Relaxed structures from a DFT study of these cases:
- a Si dangling bond (backed by two Si and one O) with added H near the interface of La-doped HfO2/SiO2 on Si(001)
- a Si dangling bond (backed by two Si and one O) near the interface of La-doped HfO2/SiO2 on Si(001)

They can include metastable forms and reference structures, such as a clean host or a free molecule. Learned potentials proposed many of the starting structures, and made any amorphous part.

A periodic cell (H5Hf29La4O128Si122, charge -1), relaxed in r2SCAN:
288
Lattice="10.8885 0 0 0 10.8885 0 -0.2157 0.2866 38.3443" pbc="T T T"
Si 7.342 1.506 0.139
Si 6.412 6.607 0.322
Si 3.553 9.485 0.292
Si 9.244 3.971 0.459
Si 4.288 4.359 0.515
Si 1.641 7.029 0.451
Si 9.943 10.047 0.499
Si 0.678 0.972 0.606
Si 5.527 2.636 1.488
Si 5.311 8.332 1.521
Si 10.873 8.218 1.648
Si 8.003 5.51 1.691
Si 2.494 0.048 1.766
Si 8.238 0.097 1.788
Si 10.75 2.793 1.818
Si 2.766 5.539 1.851
Si 4.034 1.426 2.921
Si 6.721 4.065 3.038
Si 9.435 6.881 2.972
Si 6.723 9.601 2.957
Si 1.313 4.155 3.078
Si 4.074 6.992 3.11
Si 9.433 1.491 3.241
Si 1.246 9.548 3.165
Si 5.351 0.067 4.339
Si 8.086 8.236 4.346
Si 2.699 2.769 4.37
Si 5.394 5.511 4.392
Si 10.799 5.537 4.379
Si 10.804 0.066 4.499
Si 8.044 2.825 4.528
Si 2.656 8.244 4.499
Si 1.33 1.434 5.785
Si 6.652 1.421 5.789
Si 4.005 4.166 5.75
Si 9.454 4.213 5.796
Si 1.266 6.863 5.799
Si 6.766 6.863 5.757
Si 4.031 9.628 5.795
Si 9.409 9.581 5.774
Si -0.039 2.847 7.092
Si 5.338 2.816 7.146
Si 2.647 5.501 7.13
Si 5.386 8.225 7.116
Si 10.797 8.252 7.138
Si 8.024 10.927 7.096
Si 2.667 0.079 7.165
Si 8.1 5.537 7.172
H 10.664 0.227 7.394
Si 9.642 1.233 8.296
Si 4.006 1.445 8.525
Si 6.754 4.125 8.514
Si 1.294 4.16 8.502
Si 4.026 6.859 8.483
Si 9.472 6.893 8.52
Si 1.273 9.611 8.503
Si 6.721 9.59 8.501
Si 8.134 2.666 9.757
Si 5.384 5.503 9.847
Si 2.659 8.205 9.841
Si -0.026 0.082 9.921
Si 5.397 0.092 9.861
Si 2.617 2.78 9.876
Si 10.832 5.519 9.861
Si 8.1 8.252 9.864
Si 9.445 4.087 11.105
Si 4.006 4.13 11.198
Si 6.747 6.869 11.215
Si 4.036 9.6 11.168
Si 9.453 9.637 11.212
Si 1.291 1.447 11.309
Si 6.728 1.453 11.262
Si 1.323 6.838 11.251
Si 8.114 5.411 12.479
Si -0.067 8.27 12.513
Si 5.394 8.278 12.548
Si 5.274 2.771 12.634
Si 10.764 2.853 12.6
Si 2.676 5.418 12.624
Si 2.726 10.947 12.572
Si 8.119 10.981 12.612
Si 9.487 6.809 13.759
Si 6.704 4.143 13.903
Si 4.055 6.872 13.869
Si 1.308 9.63 13.874
Si 9.43 1.504 14.004
Si 6.766 9.611 13.965
Si 3.918 1.419 14.111
Si 1.297 4.058 14.071
Si 0.315 0.462 15.105
Si 0.232 5.846 15.139
Si 7.941 7.905 15.095
Si 2.487 8.042 15.134
Si 5.642 5.78 15.201
Si 5.623 0.301 15.304
Si 7.775 2.613 15.325
Si 1.986 2.167 15.426
O 1.351 6.956 15.603
O 6.803 6.868 15.68
O 6.709 1.441 15.794
H 5.04 5.211 16.437
O 8.878 8.364 16.372
H -0.085 10.859 16.442
O 3.193 8.565 16.524
O 10.464 5.435 16.579
O 8.222 3.413 16.695
O 5.045 10.489 16.677
O 2.029 2.345 17.11
Si 3.796 9.774 17.39
O 2.626 10.809 17.727
Si 8.903 8.313 17.965
Si 8.141 3.96 18.205
Si 10.512 5.631 18.156
Si 1.909 1.244 18.321
O 7.236 5.3 18.377
O 7.425 7.976 18.522
O 9.423 9.74 18.473
O 9.877 7.106 18.585
O 0.362 0.827 18.655
O 9.618 4.41 18.731
O 1.104 5.598 18.805
O 4.322 9.173 18.814
O 7.518 2.799 19.122
O 5.186 6.693 19.099
Si 6.81 6.625 19.201
Si 10.299 10.681 19.459
O 2.586 1.676 19.729
Si 4.272 7.846 19.763
O 5.726 0.971 19.899
O 2.799 7.218 20.042
Si 2.047 5.775 20.104
O 3.205 4.652 20.152
Si 6.562 2.275 20.303
O 0.316 9.568 20.273
O 9.359 0.575 20.483
O 5.584 3.557 20.696
O 7.279 6.67 20.751
O 2.866 9.883 20.9
O 5.096 8.452 21.046
Hf 4.747 10.585 21.064
O 0.584 3.098 21.257
Si 4.262 4.285 21.324
O 1.058 5.665 21.415
La 9.927 7.408 21.466
Si 1.4 9.78 21.504
O 9.486 5 21.591
Hf 2.119 1.946 21.661
O 7.444 2.091 21.658
O 8.462 9.175 21.658
Si 0.045 4.414 21.979
O 4.909 5.56 22.082
Hf 8.35 0.275 22.151
O 1.068 0.306 22.255
O 3.932 0.935 22.335
Hf 6.778 8.286 22.325
O 3.449 3.407 22.406
O 1.073 8.544 22.444
O 6.304 10.394 22.377
La 7.325 4.59 22.492
O 7.811 6.795 23.16
O 9.616 0.553 23.586
O 0.017 4.149 23.564
O 2.633 6.807 23.705
O 10.209 7.404 23.755
O 5.287 8.124 23.839
O 1.96 1.983 23.941
Hf 4.479 6.363 23.922
O 5.796 2.559 24.08
Hf 3.999 1.766 24.204
O 7.567 9.113 24.344
Hf 0.473 0.802 24.546
O 6.187 5.151 24.465
Hf 1.137 7.865 24.45
Hf 8.638 7.469 24.971
O 1.347 9.912 24.955
O 4.161 10.813 25.014
Hf 5.864 9.728 25.257
Hf 10.715 4.291 25.524
O 0.784 6.041 25.462
O 8.989 5.472 25.572
O 10.385 2.16 25.738
Hf 5.992 3.667 25.784
O 4.175 5.859 25.862
O 4.205 2.683 26.176
O 9.856 8.459 26.24
O 2.245 7.933 26.304
O 7.704 2.975 26.412
O 4.812 8.672 26.573
Hf 2.775 9.875 26.565
O 6.665 10.903 26.639
O 1.885 0.871 26.734
O 1.531 3.995 26.803
Hf 2.317 5.937 26.786
O 7.428 7.393 26.817
Hf 9.166 1.981 27.438
O 6.316 5.037 27.354
Hf 5.394 6.859 27.351
O 9.88 4.095 27.536
Hf 8.301 5.452 27.541
O 9.687 10.909 27.726
Hf 3.189 1.984 27.821
O 4.07 10.894 27.945
Hf 9.015 8.788 27.994
O 3.794 5.956 28.295
O 1.082 6.135 28.409
O 1.731 9.559 28.418
Hf 6.151 0.347 28.524
O 9.24 6.811 28.686
O -0.141 2.141 28.803
Hf 0.676 4.058 28.805
O 7.618 1.778 28.942
O 5.043 2.128 29.047
O 7.416 9.604 29.018
Hf 0.36 11.058 29.142
O 2.518 3.389 29.153
O 5.781 7.227 29.291
O 8.032 4.647 29.429
O 10.355 9.162 29.482
O 2.274 0.924 29.579
Hf 1.154 7.735 29.706
O 3.218 8.017 29.818
Hf 3.252 10.037 29.975
Hf 6.704 3.291 30.131
O 5.259 10.219 30.144
Hf 4.133 6.172 30.242
O 5.108 4.432 30.521
Hf 6.469 8.63 30.628
O -0.053 4.643 30.651
O 2.176 5.795 30.841
Hf 9.086 5.894 30.815
O 8.108 7.62 30.892
O -0.169 7.151 31.025
O -0.086 0.528 31.149
La 3.589 2.347 31.152
O 1.502 9.251 31.193
O 6.112 2.005 31.646
O 1.183 2.905 31.735
O 5.116 7.439 31.741
O 7.859 4.267 31.838
Si 1.344 4.684 31.8
O 3.357 10.89 31.863
La 9.771 8.973 31.991
Si 0.057 1.786 32.167
O 9.445 2.335 32.28
O 7.249 9.594 32.449
O 2.949 4.306 32.538
O 9.256 6.533 32.924
Si 8.489 3.383 33.053
O 0.666 5.239 33.148
Hf 2.296 9.697 33.07
Si 6.033 1.964 33.273
Si 4.635 7.437 33.309
O 3.103 7.927 33.35
O 4.824 3.036 33.606
O 0.537 1.322 33.666
O 4.804 5.862 33.733
O 5.769 0.458 33.798
Si 3.979 4.452 33.78
O 7.388 2.553 33.898
Si 10.148 5.606 33.873
O 0.305 9.723 33.864
Si 6.484 9.863 33.867
O 9.337 4.217 34.123
O 5.507 8.566 34.09
O 3.065 10.664 34.619
Si 0.049 11.086 34.766
O 9.426 0.54 35.23
O 3.261 4.454 35.194
O 7.413 9.887 35.202
O 10.502 6.197 35.324
Si 2.624 0.412 36.016
O 2.749 2.03 36.002
O 1.002 11.005 36.067
Si 8.254 10.828 36.229
Si 2.497 3.588 36.315
O 0.951 4.078 36.302
Si 0.095 5.42 36.661
O 7.254 0.985 37.002
O 3.478 10.649 37.236
O 9.062 9.974 37.346
H 6.831 7.416 37.427
O 9.692 4.991 37.507
O 0.97 6.491 37.468
H 0.814 1.811 37.632
O 3.148 3.941 37.724
O 8.037 3.112 38.177
O 5.082 5.76 38.182
O 2.409 8.488 38.209

A periodic cell (H5Hf29La4O128Si122, charge -1), relaxed in r2SCAN:
288
Lattice="10.8885 0 0 0 10.8885 0 -0.2157 0.2866 38.3443" pbc="T T T"
Si 7.341 1.496 0.146
Si 6.416 6.594 0.324
Si 3.553 9.471 0.295
Si 9.242 3.963 0.465
Si 4.289 4.345 0.515
Si 1.641 7.011 0.457
Si 9.947 10.034 0.494
Si 0.682 0.956 0.604
Si 5.52 2.621 1.496
Si 5.316 8.317 1.522
Si 10.873 8.205 1.649
Si 8.004 5.504 1.7
Si 2.493 0.033 1.772
Si 8.246 0.085 1.788
Si 10.75 2.774 1.815
Si 2.768 5.519 1.854
Si 4.026 1.41 2.935
Si 6.719 4.051 3.038
Si 9.437 6.875 2.984
Si 6.729 9.591 2.955
Si 1.309 4.135 3.076
Si 4.076 6.976 3.108
Si 9.434 1.48 3.246
Si 1.251 9.527 3.17
Si 5.357 0.05 4.337
Si 2.684 2.753 4.387
Si 5.392 5.494 4.393
Si 10.797 5.514 4.375
Si 8.083 8.23 4.361
Si 10.811 0.052 4.499
Si 8.047 2.819 4.527
Si 2.667 8.23 4.5
Si 1.326 1.408 5.809
Si 6.668 1.401 5.78
Si 4.003 4.147 5.757
Si 9.47 4.182 5.804
Si 1.273 6.836 5.779
Si 6.767 6.846 5.762
Si 4.04 9.619 5.793
Si 9.421 9.571 5.79
Si 5.338 2.784 7.146
Si 10.819 2.781 7.141
Si 2.635 5.479 7.137
Si 5.391 8.215 7.117
Si 10.807 8.203 7.13
Si 8.044 10.933 7.122
Si 8.113 5.524 7.168
Si 2.669 10.94 7.182
Si 3.997 1.435 8.538
Si 9.374 1.445 8.454
Si 1.285 4.131 8.512
Si 6.721 4.149 8.499
Si 4.025 6.846 8.478
Si 9.459 6.89 8.53
Si 1.324 9.51 8.489
Si 6.735 9.571 8.507
H 1.082 1.212 8.649
Si 0.134 0.282 9.652
Si 5.4 0.082 9.851
Si 2.626 2.783 9.893
Si 8.035 2.757 9.858
Si -0.049 5.523 9.853
Si 5.388 5.523 9.86
Si 2.671 8.168 9.864
Si 8.139 8.286 9.886
Si 9.465 4.117 11.138
Si 9.56 9.751 11.091
Si 4.011 4.14 11.201
Si 6.766 6.896 11.208
Si 4.032 9.603 11.169
Si 6.7 1.421 11.304
Si 1.303 1.47 11.329
Si 1.315 6.834 11.27
Si 8.113 5.439 12.493
Si 5.401 8.287 12.547
Si 10.814 8.317 12.467
Si 5.268 2.785 12.649
Si 10.769 2.849 12.621
Si 2.679 5.421 12.635
Si 2.718 10.951 12.577
Si 8.164 10.963 12.581
Si 9.504 6.849 13.741
Si 6.711 4.152 13.911
Si 4.059 6.883 13.871
Si 1.306 9.627 13.871
Si 6.785 9.627 13.95
Si 9.424 1.499 14.006
Si 3.918 1.418 14.113
Si 1.296 4.07 14.079
Si 0.32 0.466 15.099
Si 0.233 5.867 15.134
Si 7.948 7.92 15.088
Si 2.488 8.048 15.136
Si 5.648 5.793 15.203
Si 5.634 0.306 15.299
Si 7.779 2.615 15.328
Si 1.987 2.175 15.424
O 1.359 6.961 15.617
O 6.814 6.879 15.673
O 6.705 1.454 15.802
H 5.048 5.231 16.443
O 8.881 8.378 16.368
H -0.072 10.865 16.44
O 3.194 8.573 16.526
O 10.446 5.458 16.568
O 8.231 3.414 16.696
O 5.06 10.483 16.669
O 2.028 2.355 17.108
Si 3.805 9.781 17.385
O 2.643 10.824 17.72
Si 8.904 8.323 17.96
Si 10.512 5.644 18.146
Si 8.147 3.968 18.203
Si 1.916 1.252 18.318
O 7.24 5.307 18.372
O 7.426 7.984 18.517
O 9.423 9.749 18.471
O 9.879 7.118 18.584
O 0.371 0.828 18.656
O 9.624 4.421 18.726
O 1.107 5.608 18.789
O 4.326 9.183 18.813
O 7.524 2.809 19.125
O 5.189 6.7 19.093
Si 6.812 6.632 19.196
Si 10.302 10.686 19.458
O 2.591 1.684 19.727
Si 4.274 7.851 19.757
O 5.729 0.976 19.895
O 2.8 7.224 20.033
O 3.205 4.658 20.143
Si 2.047 5.781 20.09
Si 6.563 2.281 20.299
O 0.314 9.57 20.274
O 9.363 0.581 20.481
O 5.583 3.56 20.693
O 7.28 6.676 20.746
O 2.864 9.889 20.896
O 5.095 8.456 21.044
Hf 4.747 10.589 21.057
O 0.584 3.1 21.254
Si 4.26 4.29 21.317
O 1.056 5.669 21.401
La 9.926 7.411 21.46
Si 1.4 9.782 21.503
O 9.485 5.002 21.591
Hf 2.119 1.948 21.658
O 7.443 2.095 21.657
O 8.461 9.178 21.655
Si 0.047 4.418 21.973
Hf 8.349 0.278 22.147
O 4.907 5.564 22.077
O 1.068 0.307 22.256
O 3.933 0.938 22.331
Hf 6.777 8.29 22.321
O 3.447 3.412 22.398
O 1.076 8.545 22.443
O 6.303 10.397 22.372
La 7.323 4.593 22.487
O 7.807 6.798 23.158
O 9.615 0.554 23.583
O 0.026 4.158 23.559
O 2.628 6.802 23.707
O 10.206 7.407 23.751
O 5.283 8.126 23.835
O 1.96 1.985 23.94
Hf 4.477 6.364 23.918
O 5.795 2.558 24.079
Hf 3.998 1.765 24.2
O 7.565 9.114 24.342
Hf 1.134 7.867 24.448
Hf 0.472 0.803 24.54
O 6.184 5.151 24.462
Hf 8.637 7.47 24.966
O 1.345 9.914 24.954
O 4.159 10.814 25.013
Hf 5.862 9.728 25.254
Hf 10.715 4.293 25.519
O 0.777 6.046 25.465
O 8.986 5.471 25.567
O 10.384 2.162 25.734
Hf 5.99 3.668 25.78
O 4.175 5.861 25.86
O 4.204 2.683 26.174
O 9.855 8.459 26.237
O 2.245 7.934 26.301
O 7.703 2.977 26.411
O 4.812 8.672 26.572
Hf 2.774 9.876 26.562
O 6.664 10.902 26.637
O 1.882 0.87 26.737
O 1.53 3.996 26.799
Hf 2.316 5.938 26.782
O 7.427 7.393 26.815
Hf 5.393 6.858 27.349
Hf 9.166 1.982 27.433
O 6.314 5.037 27.352
O 9.88 4.096 27.532
Hf 8.299 5.45 27.537
O 9.686 10.909 27.722
Hf 3.189 1.983 27.819
O 4.07 10.893 27.944
Hf 9.014 8.786 27.991
O 3.792 5.956 28.293
O 1.081 6.135 28.406
O 1.731 9.557 28.417
Hf 6.151 0.345 28.522
O 9.237 6.809 28.684
O -0.141 2.141 28.799
Hf 0.675 4.058 28.8
O 7.617 1.776 28.94
O 5.043 2.127 29.046
O 7.416 9.603 29.017
O 2.517 3.388 29.15
Hf 0.359 11.057 29.137
O 5.779 7.226 29.29
O 8.032 4.645 29.426
O 10.355 9.16 29.478
O 2.273 0.923 29.578
Hf 1.154 7.733 29.704
O 3.218 8.016 29.819
Hf 3.251 10.036 29.974
Hf 6.703 3.289 30.128
O 5.258 10.217 30.143
Hf 4.131 6.17 30.24
O 5.108 4.431 30.518
O -0.053 4.641 30.648
Hf 6.467 8.628 30.627
O 2.173 5.796 30.837
Hf 9.085 5.892 30.813
O 8.106 7.617 30.892
O -0.172 7.148 31.022
O -0.087 0.526 31.145
La 3.588 2.345 31.149
O 1.5 9.248 31.192
O 6.111 2.003 31.644
O 1.182 2.903 31.735
O 5.117 7.434 31.741
O 7.858 4.265 31.836
Si 1.343 4.683 31.797
O 3.356 10.888 31.863
La 9.771 8.972 31.986
Si 0.056 1.783 32.164
O 9.443 2.331 32.277
O 7.247 9.592 32.449
O 2.95 4.306 32.532
O 9.257 6.531 32.924
Si 8.488 3.38 33.05
O 0.667 5.237 33.147
Hf 2.294 9.693 33.068
Si 6.031 1.961 33.27
Si 4.634 7.433 33.308
O 3.102 7.923 33.347
O 4.823 3.033 33.604
O 0.534 1.318 33.664
O 4.801 5.859 33.736
O 5.767 0.456 33.797
Si 3.977 4.449 33.777
O 7.387 2.551 33.895
Si 10.148 5.602 33.872
O 0.303 9.719 33.863
Si 6.482 9.86 33.866
O 9.338 4.212 34.119
O 5.505 8.563 34.089
O 3.065 10.654 34.621
Si 0.047 11.082 34.763
O 9.424 0.536 35.231
O 3.252 4.445 35.187
O 7.408 9.885 35.203
O 10.501 6.186 35.326
Si 2.622 0.402 36.017
O 2.752 2.019 36.006
O 0.999 11.001 36.066
Si 8.253 10.822 36.229
Si 2.495 3.578 36.313
O 0.948 4.064 36.307
Si 0.092 5.407 36.663
O 7.256 0.979 37.008
O 3.47 10.635 37.24
O 9.062 9.963 37.344
H 6.837 7.4 37.428
O 9.689 4.979 37.511
O 0.968 6.477 37.473
H 0.829 1.798 37.635
O 3.152 3.936 37.719
O 8.023 3.112 38.189
O 5.086 5.745 38.187
O 2.412 8.471 38.218

A periodic cell (H5Hf29La4O128Si122, charge -1), relaxed in r2SCAN:
288
Lattice="10.8885 0 0 0 10.8885 0 -0.2157 0.2866 38.3443" pbc="T T T"
Si 7.343 1.508 0.144
Si 6.423 6.606 0.336
Si 3.566 9.478 0.29
Si 9.245 3.979 0.465
Si 4.293 4.36 0.518
Si 1.642 7.024 0.455
Si 9.938 10.038 0.506
Si 0.677 0.959 0.607
Si 5.527 2.638 1.497
Si 5.326 8.334 1.53
Si 10.866 8.2 1.649
Si 8.016 5.52 1.711
Si 2.504 0.042 1.76
Si 8.228 0.088 1.787
Si 10.753 2.788 1.809
Si 2.772 5.537 1.854
Si 4.032 1.422 2.927
Si 6.725 4.069 3.042
Si 9.422 6.905 3.014
Si 6.748 9.58 2.985
Si 1.314 4.148 3.072
Si 4.086 6.988 3.11
Si 1.257 9.529 3.145
Si 9.428 1.489 3.225
Si 5.351 0.052 4.331
Si 10.844 0.087 4.443
Si 2.712 2.785 4.379
Si 5.422 5.53 4.401
Si 10.792 5.517 4.372
Si 8.182 8.34 4.434
Si 8.039 2.813 4.526
Si 2.656 8.228 4.496
Si 4.028 4.178 5.75
Si 6.809 6.899 5.739
Si 1.345 1.433 5.767
Si 6.636 1.416 5.783
Si 9.459 4.184 5.799
Si 1.281 6.815 5.783
Si 4.032 9.615 5.787
Si 9.607 9.763 5.984
Si 7.997 0.087 7.144
Si 5.328 2.804 7.14
Si 10.82 2.782 7.11
Si 2.648 5.476 7.129
Si 5.389 8.213 7.107
H 10.53 10.693 7.091
Si 2.663 0.06 7.153
Si 8.103 5.531 7.158
Si 10.844 8.167 7.154
Si 3.993 1.434 8.52
Si 9.442 1.397 8.451
Si 1.279 4.133 8.493
Si 6.729 4.143 8.496
Si 4.014 6.859 8.476
Si 9.468 6.866 8.526
Si 1.278 9.579 8.493
Si 6.705 9.585 8.503
Si 10.822 0.087 9.834
Si 8.075 2.752 9.843
Si 5.367 5.507 9.85
Si 5.382 0.082 9.861
Si 2.609 2.771 9.872
Si -0.053 5.509 9.862
Si 2.664 8.21 9.856
Si 8.094 8.243 9.855
Si 3.993 4.126 11.196
Si 9.457 4.118 11.15
Si 6.739 6.871 11.213
Si 4.031 9.599 11.182
Si 9.451 9.639 11.182
Si 1.261 1.429 11.27
Si 6.701 1.433 11.284
Si 1.322 6.835 11.252
Si 8.099 5.429 12.499
Si 10.816 8.275 12.499
Si 5.259 2.777 12.641
Si 10.762 2.832 12.604
Si 2.669 5.414 12.628
Si 5.392 8.276 12.553
Si 2.698 10.944 12.559
Si 8.123 10.97 12.608
Si 9.483 6.824 13.761
Si 6.694 4.145 13.912
Si 4.051 6.869 13.871
Si 1.297 9.627 13.873
Si 9.421 1.495 14.009
Si 6.765 9.608 13.965
Si 3.898 1.41 14.102
Si 1.289 4.05 14.071
Si 0.306 0.454 15.112
Si 0.224 5.843 15.136
Si 7.937 7.909 15.104
Si 2.48 8.038 15.131
Si 5.635 5.783 15.212
Si 5.61 0.296 15.296
Si 7.765 2.609 15.328
Si 1.976 2.162 15.429
O 1.349 6.948 15.596
O 6.8 6.869 15.685
O 6.688 1.443 15.785
H 5.034 5.218 16.449
O 8.874 8.369 16.378
H -0.093 10.849 16.45
O 3.18 8.562 16.522
O 10.456 5.437 16.577
O 8.216 3.402 16.698
O 5.036 10.481 16.667
O 2.026 2.341 17.111
Si 3.789 9.768 17.388
O 2.623 10.806 17.727
Si 8.901 8.312 17.972
Si 8.141 3.955 18.208
Si 10.512 5.628 18.155
Si 1.908 1.24 18.324
O 7.237 5.296 18.376
O 7.423 7.971 18.525
O 9.421 9.738 18.481
O 9.877 7.104 18.586
O 0.36 0.824 18.657
O 9.62 4.405 18.727
O 1.105 5.595 18.801
O 4.321 9.165 18.806
O 7.521 2.795 19.129
O 5.186 6.688 19.1
Si 6.809 6.62 19.204
Si 10.3 10.678 19.466
O 2.586 1.672 19.731
Si 4.272 7.842 19.763
O 5.729 0.966 19.901
O 2.799 7.214 20.041
Si 2.047 5.771 20.102
O 3.207 4.649 20.151
Si 6.564 2.27 20.308
O 0.32 9.565 20.273
O 9.364 0.573 20.491
O 5.584 3.55 20.701
O 7.28 6.663 20.753
O 2.871 9.876 20.899
O 5.1 8.45 21.043
Hf 4.751 10.583 21.069
O 0.583 3.093 21.257
Si 4.263 4.281 21.326
O 1.057 5.659 21.413
La 9.929 7.404 21.471
Si 1.405 9.774 21.504
O 9.485 4.995 21.587
Hf 2.118 1.942 21.665
O 7.445 2.085 21.664
O 8.463 9.172 21.658
Si 0.043 4.408 21.977
O 4.912 5.555 22.084
Hf 8.354 0.269 22.159
O 1.073 0.299 22.256
O 3.933 0.934 22.336
Hf 6.78 8.282 22.326
O 3.447 3.406 22.406
O 1.078 8.536 22.443
O 6.305 10.39 22.382
La 7.327 4.585 22.497
O 7.816 6.793 23.16
O 9.623 0.546 23.592
O 0.011 4.145 23.562
O 2.636 6.799 23.702
O 10.211 7.402 23.758
O 5.289 8.119 23.839
O 1.96 1.981 23.941
Hf 4.482 6.357 23.924
O 5.792 2.563 24.079
Hf 3.999 1.764 24.207
O 7.569 9.111 24.343
Hf 1.143 7.857 24.449
O 6.194 5.152 24.468
Hf 0.48 0.797 24.556
Hf 8.64 7.468 24.973
O 1.351 9.903 24.953
O 4.165 10.81 25.012
Hf 5.865 9.723 25.258
Hf 10.714 4.287 25.525
O 0.787 6.034 25.46
O 8.991 5.471 25.575
O 10.385 2.157 25.741
Hf 5.991 3.668 25.786
O 4.177 5.85 25.863
O 4.206 2.681 26.177
O 9.855 8.458 26.243
O 2.248 7.925 26.303
O 7.702 2.969 26.409
O 4.81 8.667 26.573
Hf 2.775 9.869 26.564
O 6.665 10.896 26.641
O 1.888 0.87 26.716
O 1.53 3.987 26.804
Hf 2.318 5.929 26.788
O 7.427 7.393 26.819
Hf 9.163 1.978 27.439
O 6.318 5.035 27.357
Hf 5.394 6.856 27.354
O 9.878 4.092 27.536
Hf 8.303 5.452 27.544
O 9.684 10.906 27.729
Hf 3.184 1.981 27.819
O 4.066 10.891 27.943
Hf 9.012 8.788 27.997
O 3.794 5.951 28.296
O 1.08 6.13 28.407
O 1.724 9.558 28.413
Hf 6.148 0.345 28.525
O 9.239 6.811 28.688
O -0.144 2.137 28.804
Hf 0.673 4.053 28.807
O 7.614 1.777 28.942
O 5.039 2.125 29.046
O 7.414 9.604 29.022
O 2.515 3.386 29.153
Hf 0.354 11.054 29.151
O 5.778 7.226 29.293
O 8.034 4.645 29.431
O 10.35 9.159 29.486
O 2.268 0.921 29.573
Hf 1.15 7.731 29.705
O 3.215 8.014 29.812
Hf 3.247 10.034 29.973
Hf 6.703 3.29 30.133
O 5.255 10.216 30.143
Hf 4.13 6.171 30.244
O 5.108 4.432 30.518
Hf 6.466 8.63 30.632
O -0.054 4.641 30.651
O 2.172 5.798 30.839
Hf 9.084 5.891 30.82
O 8.104 7.615 30.895
O -0.171 7.149 31.028
O -0.089 0.526 31.155
La 3.587 2.344 31.151
O 1.502 9.251 31.187
O 6.111 2.004 31.646
O 1.183 2.903 31.735
O 5.112 7.439 31.742
O 7.857 4.267 31.84
Si 1.344 4.683 31.8
O 3.354 10.892 31.858
La 9.767 8.968 31.998
Si 0.055 1.785 32.171
O 9.444 2.337 32.281
O 2.95 4.307 32.531
O 7.246 9.593 32.451
O 9.257 6.532 32.928
Si 8.487 3.383 33.055
O 0.666 5.237 33.148
Hf 2.294 9.7 33.069
Si 6.031 1.963 33.273
Si 4.631 7.437 33.311
O 3.099 7.929 33.35
O 4.822 3.035 33.604
O 0.535 1.322 33.67
O 4.798 5.862 33.735
O 5.766 0.457 33.796
Si 3.975 4.45 33.779
O 7.386 2.553 33.898
Si 10.15 5.604 33.877
O 0.304 9.723 33.862
Si 6.482 9.863 33.87
O 9.337 4.215 34.124
O 5.504 8.565 34.091
O 3.065 10.668 34.613
Si 0.05 11.084 34.769
O 9.426 0.538 35.232
O 3.249 4.447 35.187
O 7.41 9.89 35.205
O 10.508 6.193 35.326
Si 2.628 0.406 36.016
O 2.75 2.024 36.011
O 1.006 10.997 36.066
Si 8.253 10.829 36.234
Si 2.496 3.583 36.32
O 0.949 4.07 36.312
Si 0.096 5.417 36.667
O 7.258 0.992 37.003
O 3.486 10.634 37.227
O 9.06 9.971 37.349
H 6.843 7.411 37.439
O 9.687 4.997 37.508
O 0.979 6.484 37.47
H 0.809 1.797 37.631
O 3.159 3.945 37.721
O 8.034 3.118 38.188
O 5.093 5.758 38.191
O 2.411 8.486 38.216
